Relaxed point defects in NiPdSi2 (Pmc21)

Each is one defect in a periodic cell, named by the atoms that it adds and removes. Nearby atoms may have rearranged, and its site needn't be the most stable one. Unless it was free, the lattice is the bulk crystal's, which may come from another functional.

One Ni vacancy (Ni15Pd16Si32), relaxed in r2SCAN:
63
Lattice="-6.7318 5.8877 5.3755 -6.7318 5.8877 -5.3755 -6.7318 -5.8877 -5.3755" pbc="T T T"
Si -13.464 1.714 -9.05
Si -11.77 0.893 -7.05
Si -10.091 -1.795 -6.293
Si -16.824 4.079 -6.288
Si -13.464 4.105 -6.266
Si -10.104 4.079 -6.288
Ni -13.464 0.3 -5.367
Ni -10.085 0.325 -5.38
Pd -8.372 -3.345 -5.343
Pd -8.401 2.549 -5.34
Pd -15.138 2.55 -5.329
Pd -11.789 2.55 -5.329
Si -11.754 -0.897 -4.377
Si -8.4 -0.902 -4.387
Si -18.667 5.04 -4.399
Si -15.181 5.012 -4.385
Si -11.746 5.012 -4.385
Si -8.26 5.04 -4.399
Si -13.464 1.795 -3.589
Si -10.08 1.798 -3.602
Si -6.732 1.795 -3.604
Si -16.861 7.691 -3.597
Si -13.464 7.695 -3.597
Si -10.066 7.691 -3.597
Ni -10.058 -0.331 -2.696
Ni -6.732 -0.314 -2.678
Ni -3.405 -0.331 -2.696
Pd -15.15 3.332 -2.652
Pd -11.777 3.332 -2.652
Pd -8.41 3.347 -2.658
Pd -5.053 3.347 -2.658
Ni -16.818 5.573 -2.688
Ni -13.464 5.569 -2.713
Ni -10.109 5.573 -2.688
Ni -6.732 5.572 -2.653
Pd -8.368 -2.565 -2.649
Pd -5.096 -2.565 -2.649
Si -11.771 0.858 -1.7
Si -8.418 0.892 -1.668
Si -5.046 0.892 -1.668
Si -15.136 6.794 -1.701
Si -11.791 6.794 -1.701
Si -8.425 6.78 -1.675
Si -13.464 4.1 -0.93
Si -10.105 4.093 -0.918
Si -6.732 4.069 -0.894
Si -13.464 10.17 -0.854
Ni -10.193 0.309 0.015
Ni -6.732 0.327 0.007
Ni -3.27 0.309 0.015
Pd -11.823 2.543 0.032
Pd -8.436 2.549 0.046
Pd -5.028 2.549 0.046
Ni -13.464 6.209 -0.009
Ni -10.111 6.213 -0.005
Pd -11.794 8.436 0.035
Si -11.795 4.986 0.988
Si -8.442 4.99 0.999
Si -10.115 7.686 1.774
Pd -8.424 3.334 2.733
Pd -5.039 3.334 2.733
Ni -6.732 5.579 2.657
Si -8.424 6.746 3.675

One Pd vacancy (Ni16Pd15Si32), relaxed in r2SCAN:
63
Lattice="-6.7318 5.8877 5.3755 -6.7318 5.8877 -5.3755 -6.7318 -5.8877 -5.3755" pbc="T T T"
Si -13.428 1.811 -9.035
Si -11.781 0.9 -7.092
Si -10.077 -1.797 -6.293
Si -16.81 4.07 -6.27
Si -13.452 4.103 -6.298
Si -10.109 4.103 -6.298
Ni -6.772 -5.59 -5.372
Ni -13.435 0.324 -5.383
Ni -10.126 0.324 -5.383
Ni -6.756 0.332 -5.372
Pd -8.353 -3.321 -5.34
Pd -15.104 2.542 -5.334
Pd -8.457 2.542 -5.334
Pd -11.781 2.57 -5.335
Si -11.781 -0.904 -4.369
Si -8.449 -0.877 -4.359
Si -18.512 5.03 -4.381
Si -15.105 4.97 -4.376
Si -11.781 4.992 -4.374
Si -8.456 4.97 -4.376
Si -16.865 7.699 -3.659
Si -13.44 1.773 -3.579
Si -10.121 1.773 -3.579
Si -6.743 1.803 -3.6
Si -13.474 7.683 -3.605
Si -10.087 7.683 -3.605
Pd -8.416 -2.559 -2.651
Pd -5.049 -2.594 -2.689
Ni -6.725 -0.322 -2.707
Ni -16.826 5.566 -2.707
Ni -13.439 5.561 -2.66
Ni -10.122 5.561 -2.66
Ni -6.735 5.566 -2.707
Ni -10.155 -0.321 -2.647
Pd -15.119 3.324 -2.641
Pd -11.781 3.293 -2.598
Pd -8.442 3.324 -2.641
Pd -5.049 3.341 -2.646
Si -8.435 0.882 -1.689
Si -5.049 0.904 -1.703
Si -15.153 6.769 -1.698
Si -11.781 6.804 -1.674
Si -8.408 6.769 -1.698
Si -11.781 1 -1.496
Si -13.349 4.062 -0.866
Si -10.212 4.062 -0.866
Si -6.753 4.091 -0.917
Si -13.483 9.958 -0.895
Ni -10.058 0.298 0.004
Ni -6.727 0.336 -0.009
Ni -3.371 0.336 -0.009
Pd -8.476 2.567 0.036
Pd -5.049 2.561 0.038
Ni -10.074 6.22 0.003
Pd -11.781 8.449 0.052
Si -11.781 4.914 0.944
Si -8.38 5.01 1.017
Si -10.087 7.69 1.776
Pd -8.413 3.329 2.725
Pd -5.049 3.321 2.737
Ni -10.104 5.566 2.668
Ni -6.674 5.567 2.728
Si -8.395 6.77 3.687
